Relaxed surfaces of Be4NiPd3 (P4/mmm)

Miller indices refer to the conventional cell with roughly a = 2.8 Å, c = 11.1 Å. A slab's termination, or an adsorbate's site, needn't be the most stable one. Unless it was free, the lattice is the bulk crystal's, which may come from another functional.

A (110) slab (24 Be, 6 Ni and 18 Pd atoms), relaxed in r2SCAN:
48
Lattice="3.9263 0 0 0 10.924 0 0 0 24.0957" pbc="T T F"
Be 0 3.989 7.127
Pd 1.963 5.462 7.091
Be 0 6.935 7.127
Be 0 1.15 7.201
Pd 1.963 2.603 7.174
Pd 1.963 8.321 7.174
Be 0 9.774 7.201
Ni 1.963 0 7.381
Be 1.963 4.053 8.989
Be 1.963 6.871 8.989
Pd 0 2.646 9.13
Pd 0 5.462 9.066
Pd 0 8.278 9.13
Ni 0 0 9.196
Be 1.963 1.205 9.151
Be 1.963 9.719 9.151
Pd 1.963 5.462 11.037
Ni 1.963 0 11.09
Be 0 1.198 11.086
Pd 1.963 2.667 11.071
Be 0 4.074 11.055
Be 0 6.85 11.055
Pd 1.963 8.257 11.071
Be 0 9.727 11.086
Ni 0 0 13.006
Be 1.963 1.198 13.01
Pd 0 2.667 13.025
Be 1.963 4.074 13.041
Be 1.963 6.85 13.041
Pd 0 8.257 13.025
Be 1.963 9.727 13.01
Pd 0 5.462 13.058
Ni 1.963 0 14.9
Be 0 1.205 14.945
Be 0 9.719 14.945
Pd 1.963 2.646 14.966
Pd 1.963 5.462 15.03
Pd 1.963 8.278 14.966
Be 0 4.053 15.107
Be 0 6.871 15.107
Ni 0 0 16.715
Be 1.963 1.15 16.895
Pd 0 2.603 16.922
Pd 0 8.321 16.922
Be 1.963 9.774 16.895
Be 1.963 3.989 16.968
Pd 0 5.462 17.004
Be 1.963 6.935 16.968

A (104) slab (24 Be, 6 Ni and 18 Pd atoms), relaxed in r2SCAN:
48
Lattice="2.7763 0 0 0 15.5775 0 0 0 24.3101" pbc="T T F"
Be 0 4.73 7.142
Pd 1.388 2.727 7.206
Pd 1.388 6.77 7.223
Be 0 0.666 7.253
Be 0 8.728 7.275
Pd 1.388 10.749 7.417
Ni 1.388 14.383 7.514
Be 0 12.658 7.606
Be 0 2.775 9.08
Be 0 6.777 9.105
Pd 1.388 0.789 9.23
Pd 1.388 4.778 9.153
Be 0 14.345 9.225
Pd 1.388 8.768 9.263
Be 0 10.756 9.383
Ni 1.388 12.533 9.399
Pd 1.388 2.82 11.131
Be 0 4.816 11.111
Pd 1.388 6.798 11.137
Be 0 0.835 11.197
Ni 1.388 10.607 11.224
Be 0 12.405 11.171
Pd 1.388 14.435 11.224
Be 0 8.807 11.282
Be 0 10.472 13.028
Be 0 2.867 13.114
Pd 1.388 4.845 13.086
Be 0 6.875 13.139
Ni 1.388 8.673 13.086
Pd 1.388 0.882 13.18
Pd 1.388 12.482 13.173
Be 0 14.464 13.199
Ni 1.388 6.747 14.911
Be 0 8.524 14.927
Pd 1.388 10.512 15.047
Pd 1.388 2.914 15.08
Be 0 4.935 15.085
Be 0 0.928 15.231
Be 0 12.503 15.205
Pd 1.388 14.502 15.157
Be 0 6.622 16.704
Ni 1.388 4.896 16.796
Pd 1.388 8.53 16.893
Be 0 10.552 17.036
Pd 1.388 0.975 17.104
Be 0 3.037 17.057
Pd 1.388 12.509 17.087
Be 0 14.55 17.168

A (001) slab (8 Be, 2 Ni and 6 Pd atoms), relaxed in r2SCAN with the first 6 atoms held:
16
Lattice="2.7763 0 0 0 5.5526 0 0 0 25.204" pbc="T T F"
Pd 1.388 1.388 11.393
Pd 1.388 4.164 11.393
Be 0 0 12.874
Be 0 2.776 12.874
Ni 1.388 1.388 14.033
Ni 1.388 4.164 14.033
Be 0 0 7.443
Pd 1.388 1.409 8.542
Pd 1.388 4.144 8.542
Be 0 0 9.892
Be 0 2.776 9.97
Be 0 0 15.234
Be 0 2.776 15.311
Pd 1.388 1.364 16.695
Pd 1.388 4.188 16.695
Be 0 2.776 17.783

A (103) slab (40 Be, 10 Ni and 30 Pd atoms), relaxed in r2SCAN:
80
Lattice="2.7763 0 0 0 27.4739 0 0 0 25.3189" pbc="T T F"
Ni 1.388 26.388 7.525
Pd 1.388 9.077 7.751
Be 0 10.878 7.772
Be 0 24.756 7.832
Be 0 7.077 7.888
Pd 1.388 22.867 7.88
Be 0 20.88 8.04
Pd 1.388 5.146 8.158
Pd 1.388 18.956 8.248
Be 0 3.154 8.371
Be 0 16.963 8.426
Pd 1.388 1.233 8.673
Pd 1.388 15.023 8.758
Be 0 13.036 9.004
Be 0 26.724 9.153
Ni 1.388 11.242 9.398
Ni 1.388 24.895 9.596
Be 0 9.422 9.678
Be 0 23.15 9.837
Pd 1.388 7.411 9.874
Be 0 5.428 10.017
Pd 1.388 21.183 10.01
Be 0 19.204 10.126
Pd 1.388 3.449 10.371
Pd 1.388 17.252 10.439
Be 0 1.475 10.586
Be 0 15.256 10.63
Pd 1.388 13.309 10.987
Pd 1.388 27.039 11.077
Be 0 11.291 11.208
Be 0 25.034 11.35
Ni 1.388 9.518 11.512
Ni 1.388 23.262 11.682
Be 0 7.734 11.841
Pd 1.388 5.72 12.011
Be 0 21.491 11.999
Pd 1.388 19.489 12.141
Be 0 3.765 12.3
Be 0 17.521 12.381
Pd 1.388 1.819 12.659
Pd 1.388 15.556 12.659
Be 0 13.59 12.938
Be 0 27.346 13.019
Pd 1.388 11.623 13.178
Be 0 9.62 13.32
Pd 1.388 25.391 13.308
Be 0 23.377 13.478
Ni 1.388 7.849 13.637
Ni 1.388 21.593 13.807
Be 0 6.077 13.969
Be 0 19.82 14.111
Pd 1.388 4.072 14.242
Pd 1.388 17.802 14.332
Be 0 2.162 14.733
Be 0 15.856 14.689
Pd 1.388 0.189 14.948
Pd 1.388 13.859 14.88
Be 0 11.907 15.193
Pd 1.388 9.928 15.309
Be 0 25.683 15.302
Pd 1.388 23.7 15.445
Be 0 7.961 15.482
Be 0 21.689 15.641
Ni 1.388 6.216 15.722
Ni 1.388 19.869 15.921
Be 0 4.387 16.166
Be 0 18.075 16.315
Pd 1.388 2.404 16.646
Pd 1.388 16.089 16.561
Be 0 0.483 16.948
Be 0 14.148 16.893
Pd 1.388 12.155 17.071
Pd 1.388 25.965 17.16
Be 0 10.231 17.279
Pd 1.388 8.244 17.438
Be 0 24.034 17.43
Be 0 6.355 17.487
Be 0 20.234 17.547
Pd 1.388 22.034 17.568
Ni 1.388 4.723 17.794

A (111) slab (48 Be, 12 Ni and 36 Pd atoms), relaxed in r2SCAN:
96
Lattice="7.8525 0 0 1.9631 11.099 0 0 0 25.8731" pbc="T T F"
Pd 7.852 5.162 7.198
Be 1.833 6.517 7.536
Be 6.019 6.516 7.537
Pd 3.926 7.893 7.718
Pd 7.852 7.963 7.7
Be 1.975 9.324 7.99
Be 5.877 9.325 7.99
Be 3.93 0.479 8.382
Be 7.848 0.472 8.381
Ni 3.926 10.438 8.363
Ni 7.852 10.437 8.367
Pd 1.963 1.918 8.602
Pd 5.889 1.917 8.601
Be 7.852 3.282 8.704
Be 3.926 3.23 8.756
Pd 2.039 4.687 8.991
Pd 5.813 4.687 8.993
Be 3.927 6.056 9.153
Be 7.851 6.069 9.219
Pd 1.972 7.474 9.597
Pd 5.881 7.473 9.598
Be 3.926 8.904 9.873
Be 7.852 8.903 9.883
Ni 1.965 10.072 10.149
Ni 5.887 10.069 10.146
Be 1.961 0.176 10.322
Be 5.891 0.176 10.323
Pd 7.853 1.578 10.539
Pd 3.926 1.564 10.552
Be 1.962 2.955 10.677
Be 5.89 2.955 10.674
Pd 3.926 4.334 10.988
Pd 7.853 4.337 10.978
Be 1.96 5.687 11.174
Be 5.891 5.686 11.173
Pd 3.926 7.089 11.486
Pd 7.853 7.086 11.472
Be 1.961 8.543 11.781
Be 5.891 8.545 11.784
Ni 3.926 9.713 11.993
Ni 7.853 9.715 11.998
Be 1.963 10.901 12.228
Be 5.888 10.893 12.227
Pd 1.959 1.241 12.478
Pd 5.893 1.241 12.476
Be 3.926 2.622 12.696
Be 7.852 2.623 12.687
Pd 1.965 3.988 12.937
Pd 5.888 3.986 12.936
Be 3.927 5.352 13.177
Be 7.853 5.351 13.186
Pd 1.96 6.733 13.397
Pd 5.893 6.733 13.395
Be 3.927 8.18 13.646
Be 7.852 8.172 13.645
Ni 1.963 9.358 13.875
Ni 5.89 9.36 13.881
Be 3.925 10.528 14.089
Be 7.855 10.53 14.092
Pd 3.927 0.885 14.387
Pd 7.852 0.888 14.401
Be 1.961 2.288 14.7
Be 5.892 2.287 14.699
Pd 3.927 3.64 14.885
Pd 7.852 3.637 14.895
Be 1.963 5.019 15.199
Be 5.89 5.019 15.196
Pd 3.927 6.41 15.321
Pd 7.852 6.396 15.334
Be 1.961 7.798 15.55
Be 5.892 7.798 15.551
Ni 3.929 9.004 15.727
Ni 7.85 9.001 15.724
Be 1.963 10.17 15.99
Be 5.89 10.169 16
Pd 1.972 0.501 16.275
Pd 5.881 0.5 16.276
Be 3.926 1.918 16.72
Be 7.854 1.905 16.654
Pd 2.04 3.287 16.88
Pd 5.813 3.287 16.882
Be 3.926 4.744 17.117
Be 7.853 4.692 17.169
Pd 1.963 6.057 17.272
Pd 5.89 6.056 17.271
Be 3.923 7.495 17.491
Be 7.857 7.502 17.492
Ni 1.963 8.636 17.506
Ni 5.89 8.635 17.51
Be 3.939 9.748 17.884
Be 7.84 9.749 17.883
Pd 7.853 0.011 18.173
Pd 3.926 0.081 18.155
Be 1.834 1.458 18.336
Be 6.02 1.457 18.337
Pd 7.853 2.812 18.675
